Relaxed structures from a DFT study of these cases:
- the reaction Ru(dmbd)(CO)2* + H2 → RuH(CO)2(dmbd·H)* on amorphous Al2O3 with 7.2 OH per nm², carrying the product of Ru(dmbd)(CO)3 → Ru(dmbd)(CO)2* + CO
- H2 adsorbed on amorphous Al2O3 with 7.2 OH per nm², carrying the product of Ru(dmbd)(CO)3 → Ru(dmbd)(CO)2* + CO
- the reaction Ru(dmbd)(CO)2* + H2 → Ru(dmbd)(CO)2(H2) (which leaves the surface) on amorphous Al2O3 with 7.2 OH per nm², carrying the product of Ru(dmbd)(CO)3 → Ru(dmbd)(CO)2* + CO
- the reaction Ru(dmbd)(CO)2* + H2 → Ru(dmbd)(CO)(H2)* + CO (with the co-reactant's H-H bond parted) on amorphous Al2O3 with 7.2 OH per nm², carrying the product of Ru(dmbd)(CO)3 → Ru(dmbd)(CO)2* + CO

They can include metastable forms and reference structures, such as a clean host or a free molecule. Learned potentials proposed many of the starting structures, and made any amorphous part.

A slab (Al36C8H26O63Ru), relaxed in r2SCAN+rVV10 with the first 52 atoms held:
134
Lattice="10.3634 0 0 -0.0736 10.699 0 0 0 30" pbc="T T F"
H 0.559 4.656 6
H 9.607 0.713 6.198
H 5.632 10.403 6.731
O 0.467 5.129 6.828
O 9.748 10.666 6.761
H 9.216 6.821 7.071
O 5.081 10.394 7.52
H 5.85 3.325 7.611
H 1.074 0.032 7.696
O 8.667 6.339 7.703
O 9.895 2.857 7.856
O 7.309 9.059 7.923
O 7.394 1.112 8.008
O 5.21 2.731 8.013
O 2.407 3.369 8.13
Al 9.449 4.684 8.081
Al 1.776 5.05 8.104
O 2.843 6.349 8.106
Al 8.641 10.293 8.097
O 1.708 0.529 8.281
Al 1.059 2.227 8.485
Al 5.694 1.061 8.626
O 7.882 4.029 8.639
O 9.609 8.793 8.656
Al 8.473 2.212 8.85
Al 5.698 9.097 8.78
Al 8.071 7.672 8.858
O 3.776 9.044 9.201
Al 3.864 3.176 9.336
O 0.419 4.942 9.326
O 9.387 0.712 9.424
Al 3.141 7.388 9.432
O 4.031 1.361 9.509
O 6.329 7.542 9.528
Al 2.936 10.63 9.5
O 5.972 10.427 9.972
Al 6.879 4.149 10.114
O 0.801 2.328 10.245
O 5.134 4.168 10.174
Al 10.305 8.272 10.16
O 1.593 7.613 10.329
O 9.011 7.104 10.36
O 7.605 2.534 10.503
O 2.728 4.054 10.619
Al 0.226 0.58 10.739
O 4.096 6.629 10.674
Al 0.954 4.024 10.782
O 1.936 10.629 10.955
O 7.274 5.504 11.122
Al 5.875 6.843 11.183
O 9.971 9.604 11.252
Al 4.009 4.947 11.604
Al 5.889 10.118 11.641
Al 8.888 5.929 11.7
O 10.061 4.552 11.958
Al 8.019 1.817 12.092
Al 1.989 7.276 12.082
O 9.75 1.323 12.227
O 6.38 8.447 12.193
O 4.387 10.527 12.503
O 6.89 0.55 12.57
O 2.478 5.661 12.567
O 5.238 5.972 12.615
O 0.278 7.447 12.682
Al 2.549 10.411 12.678
O 4.511 3.573 12.777
Al 10.093 9.148 12.902
O 2.737 8.541 13.06
O 7.616 3.118 13.177
O 2.311 1.441 13.286
O 8.623 5.941 13.508
O 0.889 10.231 13.545
Al 0.411 1.214 13.743
Al 3.484 2.591 13.838
Al 6.005 3.327 13.791
Al 9.693 4.368 13.82
Al 7.071 8.516 13.875
Al 5.345 0.232 14.035
O 8.823 8.643 13.981
Al 2.276 5.365 14.308
Al 5.143 6.136 14.315
O 0.315 2.925 14.356
O 5.056 1.901 14.499
O 0.558 5.528 14.542
Al 9.971 7.056 14.458
H 1.257 3.256 14.676
O 2.638 3.76 14.798
O 6.495 7.15 14.805
O 6.613 10 14.775
O 6.053 4.719 14.917
O 3.512 6.577 14.872
Al 2.853 8.329 14.91
O 3.909 9.916 14.93
O 9.401 0.928 14.951
Al 7.653 5.63 15.09
O 1.005 8.064 15.205
O 8.653 4.139 15.325
Al 8.04 10.65 15.664
Al 9.124 2.517 15.904
O 8.867 6.751 15.937
H 3.949 10.109 15.889
O 1.939 1.295 16.22
H 0.899 8.167 16.16
H 8.578 7.606 16.326
O 7.59 1.547 16.377
O 2.996 8.361 16.752
O 8.444 9.38 16.794
C 2.371 0.559 17.002
H 3.556 7.67 17.11
H 7.032 1.651 17.152
H 6.025 7.575 17.321
O 9.964 2.608 17.399
H 0.314 3.239 17.492
H 7.987 9.434 17.637
H 5.841 7.438 18.031
Ru 3.013 10.019 18.218
C 4.798 10.535 18.191
O 5.958 0.238 18.327
H 0.042 8.087 18.483
H 1.391 6.945 18.59
H 9.764 9.987 18.812
H 0.015 0.939 19.083
C 0.839 7.717 19.129
C -0.038 10.626 19.49
H 3.485 7.501 19.569
C 1.769 8.799 19.594
C 1.367 10.154 19.698
C 3.167 8.514 19.804
H 2.236 1.448 19.87
C 2.509 0.402 19.959
H 0.367 7.233 19.99
H 9.807 10.639 20.454
H 3.682 8.941 20.657
H 3.203 0.211 20.771

A slab (Al36C8H26O63Ru), relaxed in r2SCAN+rVV10 with the first 52 atoms held:
134
Lattice="10.3634 0 0 -0.0736 10.699 0 0 0 30" pbc="T T F"
H 0.559 4.656 6
H 9.607 0.713 6.198
H 5.632 10.403 6.731
O 0.467 5.129 6.828
O 9.748 10.666 6.761
H 9.216 6.821 7.071
O 5.081 10.394 7.52
H 5.85 3.325 7.611
H 1.074 0.032 7.696
O 8.667 6.339 7.703
O 9.895 2.857 7.856
O 7.309 9.059 7.923
O 7.394 1.112 8.008
O 5.21 2.731 8.013
O 2.407 3.369 8.13
Al 9.449 4.684 8.081
Al 1.776 5.05 8.104
O 2.843 6.349 8.106
Al 8.641 10.293 8.097
O 1.708 0.529 8.281
Al 1.059 2.227 8.485
Al 5.694 1.061 8.626
O 7.882 4.029 8.639
O 9.609 8.793 8.656
Al 8.473 2.212 8.85
Al 5.698 9.097 8.78
Al 8.071 7.672 8.858
O 3.776 9.044 9.201
Al 3.864 3.176 9.336
O 0.419 4.942 9.326
O 9.387 0.712 9.424
Al 3.141 7.388 9.432
O 4.031 1.361 9.509
O 6.329 7.542 9.528
Al 2.936 10.63 9.5
O 5.972 10.427 9.972
Al 6.879 4.149 10.114
O 0.801 2.328 10.245
O 5.134 4.168 10.174
Al 10.305 8.272 10.16
O 1.593 7.613 10.329
O 9.011 7.104 10.36
O 7.605 2.534 10.503
O 2.728 4.054 10.619
Al 0.226 0.58 10.739
O 4.096 6.629 10.674
Al 0.954 4.024 10.782
O 1.936 10.629 10.955
O 7.274 5.504 11.122
Al 5.875 6.843 11.183
O 9.971 9.604 11.252
Al 4.009 4.947 11.604
Al 5.888 10.118 11.642
Al 8.89 5.93 11.702
O 10.057 4.546 11.955
Al 8.012 1.818 12.09
Al 1.989 7.274 12.082
O 9.743 1.331 12.206
O 6.378 8.449 12.199
O 4.387 10.529 12.501
O 6.886 0.553 12.574
O 2.479 5.658 12.566
O 5.235 5.974 12.619
O 0.273 7.431 12.671
Al 2.55 10.405 12.686
O 4.508 3.574 12.778
Al 10.09 9.129 12.898
O 2.738 8.539 13.062
O 7.623 3.126 13.173
O 2.31 1.428 13.326
O 8.616 5.927 13.512
O 0.876 10.228 13.532
Al 0.39 1.208 13.71
Al 3.492 2.589 13.844
Al 6.01 3.335 13.787
Al 9.676 4.355 13.816
Al 7.066 8.513 13.886
Al 5.346 0.238 14.036
O 8.82 8.626 13.975
O 0.308 2.91 14.349
Al 2.268 5.36 14.306
Al 5.139 6.14 14.323
O 5.07 1.909 14.495
O 0.55 5.513 14.532
Al 9.968 7.04 14.461
H 1.261 3.254 14.653
O 2.613 3.746 14.789
O 6.492 7.148 14.813
O 6.61 10.002 14.789
O 9.369 0.923 14.899
O 6.05 4.718 14.918
O 3.499 6.573 14.877
Al 2.86 8.343 14.917
O 3.869 9.973 14.922
Al 7.651 5.623 15.1
O 1.01 8.042 15.193
O 8.651 4.122 15.339
Al 8.046 10.642 15.673
Al 9.178 2.503 15.886
O 8.867 6.738 15.938
H 3.921 10.16 15.881
H 0.817 8.357 16.085
H 8.591 7.598 16.328
H 0.566 10.533 16.425
O 7.655 1.531 16.452
O 3.08 8.438 16.736
O 8.543 9.37 16.758
H 1.211 10.395 16.776
H 3.275 7.582 17.122
O 3.059 1.93 17.221
H 7.175 1.646 17.274
O 10.157 2.494 17.292
H 0.658 2.904 17.305
C 3.266 0.847 17.569
H 8.151 9.435 17.635
H 1.228 7.096 18.447
H 0.195 8.537 18.361
Ru 3.505 9.886 18.39
C 5.353 10.042 18.432
O 6.476 10.279 18.641
H 10.276 10.498 18.933
C 0.851 7.952 19.008
H 3.401 7.154 19.398
H 0.825 1.244 19.46
C 1.977 8.757 19.587
C 0.64 0.199 19.706
H 0.234 7.551 19.819
C 3.284 8.175 19.754
C 1.849 10.139 19.854
C 3.154 0.105 20.255
H 3.099 1.188 20.315
H 0.093 0.175 20.655
H 3.856 8.382 20.651
H 3.68 10.371 21.05

A slab (Al36C8H24O63Ru), relaxed in r2SCAN+rVV10 with the first 52 atoms held:
132
Lattice="10.3634 0 0 -0.0736 10.699 0 0 0 30" pbc="T T F"
H 0.559 4.656 6
H 9.607 0.713 6.198
H 5.632 10.403 6.731
O 0.467 5.129 6.828
O 9.748 10.666 6.761
H 9.216 6.821 7.071
O 5.081 10.394 7.52
H 5.85 3.325 7.611
H 1.074 0.032 7.696
O 8.667 6.339 7.703
O 9.895 2.857 7.856
O 7.309 9.059 7.923
O 7.394 1.112 8.008
O 5.21 2.731 8.013
O 2.407 3.369 8.13
Al 9.449 4.684 8.081
Al 1.776 5.05 8.104
O 2.843 6.349 8.106
Al 8.641 10.293 8.097
O 1.708 0.529 8.281
Al 1.059 2.227 8.485
Al 5.694 1.061 8.626
O 7.882 4.029 8.639
O 9.609 8.793 8.656
Al 8.473 2.212 8.85
Al 5.698 9.097 8.78
Al 8.071 7.672 8.858
O 3.776 9.044 9.201
Al 3.864 3.176 9.336
O 0.419 4.942 9.326
O 9.387 0.712 9.424
Al 3.141 7.388 9.432
O 4.031 1.361 9.509
O 6.329 7.542 9.528
Al 2.936 10.63 9.5
O 5.972 10.427 9.972
Al 6.879 4.149 10.114
O 0.801 2.328 10.245
O 5.134 4.168 10.174
Al 10.305 8.272 10.16
O 1.593 7.613 10.329
O 9.011 7.104 10.36
O 7.605 2.534 10.503
O 2.728 4.054 10.619
Al 0.226 0.58 10.739
O 4.096 6.629 10.674
Al 0.954 4.024 10.782
O 1.936 10.629 10.955
O 7.274 5.504 11.122
Al 5.875 6.843 11.183
O 9.971 9.604 11.252
Al 4.009 4.947 11.604
Al 5.888 10.118 11.64
Al 8.888 5.929 11.699
O 10.063 4.556 11.957
Al 8.02 1.816 12.094
Al 1.992 7.277 12.083
O 9.749 1.322 12.224
O 6.377 8.445 12.189
O 4.387 10.523 12.501
O 6.886 0.55 12.576
O 2.483 5.661 12.572
O 5.238 5.973 12.617
O 0.283 7.448 12.683
Al 2.547 10.414 12.679
O 4.516 3.573 12.772
Al 10.094 9.149 12.9
O 2.736 8.543 13.064
O 7.618 3.119 13.18
O 2.313 1.445 13.272
O 8.624 5.938 13.51
O 0.884 10.236 13.55
Al 0.407 1.22 13.75
Al 3.485 2.592 13.828
Al 6.005 3.326 13.79
Al 9.695 4.372 13.822
Al 7.069 8.504 13.867
Al 5.349 0.23 14.031
O 8.819 8.63 13.962
O 0.321 2.937 14.335
Al 2.278 5.365 14.314
Al 5.142 6.134 14.317
O 5.054 1.899 14.494
O 0.56 5.533 14.547
Al 9.971 7.06 14.456
H 1.253 3.26 14.662
O 2.651 3.76 14.803
O 6.495 7.145 14.808
O 6.608 9.98 14.776
O 9.361 0.962 14.925
O 6.053 4.716 14.919
O 3.513 6.582 14.879
Al 2.855 8.333 14.914
O 3.9 9.928 14.929
Al 7.652 5.635 15.091
O 1.011 8.065 15.209
O 8.654 4.146 15.335
Al 8.02 10.663 15.644
Al 9.07 2.515 15.909
O 8.868 6.757 15.939
H 3.928 10.138 15.884
O 1.706 1.19 16.064
H 0.908 8.146 16.167
H 8.577 7.608 16.332
O 7.536 1.546 16.353
O 2.994 8.383 16.764
O 8.477 9.417 16.765
C 2.127 0.502 16.894
H 6.924 1.65 17.088
H 3.606 7.744 17.132
O 9.892 2.531 17.421
H 0.274 3.118 17.545
H 8.947 9.689 17.556
C 4.594 0.214 18.122
Ru 2.853 10.094 18.173
O 5.552 0.855 18.277
H 0.243 7.724 18.666
H 1.749 6.818 18.828
H 10.011 0.447 18.93
C 1.095 7.537 19.323
H 9.591 9.419 19.299
H 3.756 7.763 19.646
C 10.146 10.308 19.602
H 1.798 1.461 19.714
C 1.858 8.779 19.677
C 1.256 10.061 19.717
C 3.288 8.725 19.836
C 2.242 0.482 19.86
H 0.714 7.057 20.23
H 3.764 9.29 20.629
H 9.758 10.593 20.585
H 2.978 0.465 20.659

A slab (Al36C8H24O63Ru), relaxed in r2SCAN+rVV10 with the first 52 atoms held:
132
Lattice="10.3634 0 0 -0.0736 10.699 0 0 0 30" pbc="T T F"
H 0.559 4.656 6
H 9.607 0.713 6.198
H 5.632 10.403 6.731
O 0.467 5.129 6.828
O 9.748 10.666 6.761
H 9.216 6.821 7.071
O 5.081 10.394 7.52
H 5.85 3.325 7.611
H 1.074 0.032 7.696
O 8.667 6.339 7.703
O 9.895 2.857 7.856
O 7.309 9.059 7.923
O 7.394 1.112 8.008
O 5.21 2.731 8.013
O 2.407 3.369 8.13
Al 9.449 4.684 8.081
Al 1.776 5.05 8.104
O 2.843 6.349 8.106
Al 8.641 10.293 8.097
O 1.708 0.529 8.281
Al 1.059 2.227 8.485
Al 5.694 1.061 8.626
O 7.882 4.029 8.639
O 9.609 8.793 8.656
Al 8.473 2.212 8.85
Al 5.698 9.097 8.78
Al 8.071 7.672 8.858
O 3.776 9.044 9.201
Al 3.864 3.176 9.336
O 0.419 4.942 9.326
O 9.387 0.712 9.424
Al 3.141 7.388 9.432
O 4.031 1.361 9.509
O 6.329 7.542 9.528
Al 2.936 10.63 9.5
O 5.972 10.427 9.972
Al 6.879 4.149 10.114
O 0.801 2.328 10.245
O 5.134 4.168 10.174
Al 10.305 8.272 10.16
O 1.593 7.613 10.329
O 9.011 7.104 10.36
O 7.605 2.534 10.503
O 2.728 4.054 10.619
Al 0.226 0.58 10.739
O 4.096 6.629 10.674
Al 0.954 4.024 10.782
O 1.936 10.629 10.955
O 7.274 5.504 11.122
Al 5.875 6.843 11.183
O 9.971 9.604 11.252
Al 4.009 4.947 11.604
Al 5.894 10.124 11.643
Al 8.888 5.935 11.721
O 10.049 4.545 11.959
Al 8.027 1.826 12.092
Al 1.99 7.261 12.076
O 9.751 1.327 12.206
O 6.384 8.45 12.184
O 4.393 10.523 12.514
O 6.883 0.571 12.578
O 2.471 5.641 12.557
O 5.23 5.971 12.612
O 0.265 7.423 12.653
Al 2.555 10.398 12.683
O 4.529 3.559 12.763
Al 10.104 9.126 12.893
O 2.735 8.534 13.055
O 7.679 3.123 13.214
O 2.314 1.427 13.329
O 8.609 5.932 13.544
O 0.883 10.228 13.543
Al 0.402 1.217 13.706
Al 3.505 2.589 13.833
Al 6.032 3.334 13.784
Al 9.612 4.368 13.837
Al 7.076 8.482 13.861
Al 5.367 0.23 14.042
O 8.827 8.653 13.972
O 0.281 2.924 14.345
Al 2.27 5.336 14.298
Al 5.147 6.128 14.315
Al 9.96 7.025 14.436
O 5.077 1.902 14.497
O 0.558 5.514 14.539
H 1.206 3.255 14.67
O 2.64 3.734 14.809
O 3.492 6.565 14.841
O 6.492 7.146 14.8
O 6.625 9.968 14.774
O 9.396 0.919 14.898
O 6.036 4.7 14.907
Al 2.865 8.309 14.912
O 3.903 9.938 14.935
O 0.985 8.079 15.189
Al 7.601 5.641 15.332
O 8.656 4.141 15.43
Al 8.07 10.612 15.617
H 0.616 8.78 15.744
Al 9.137 2.478 15.875
O 8.933 6.794 15.935
H 3.885 10.1 15.89
O 7.578 1.497 16.334
H 8.68 7.648 16.348
O 3.06 8.46 16.732
O 8.664 9.404 16.732
H 6.995 1.635 17.081
O 6.84 5.879 17.241
H 2.269 8.165 17.195
O 10.124 2.298 17.271
H 1.173 4.502 17.428
H 0.135 5.926 17.42
H 3.439 4.865 17.642
C 5.975 6.629 17.56
H 8.619 9.631 17.663
H 10.336 3.035 17.837
C 0.818 5.334 18.035
C 3.272 5.751 18.247
Ru 4.565 7.581 18.192
C 5.595 9.119 18.358
O 6.204 10.103 18.436
C 1.975 6.127 18.545
H 10.129 7.832 18.596
H 0.222 4.947 18.871
H 4.078 5.895 19.033
C 1.758 7.353 19.256
C 0.356 7.816 19.517
C 2.855 8.136 19.58
H 3.833 7.667 19.952
H 0.344 8.811 19.959
H 2.69 9.107 20.034
H 10.202 7.132 20.198
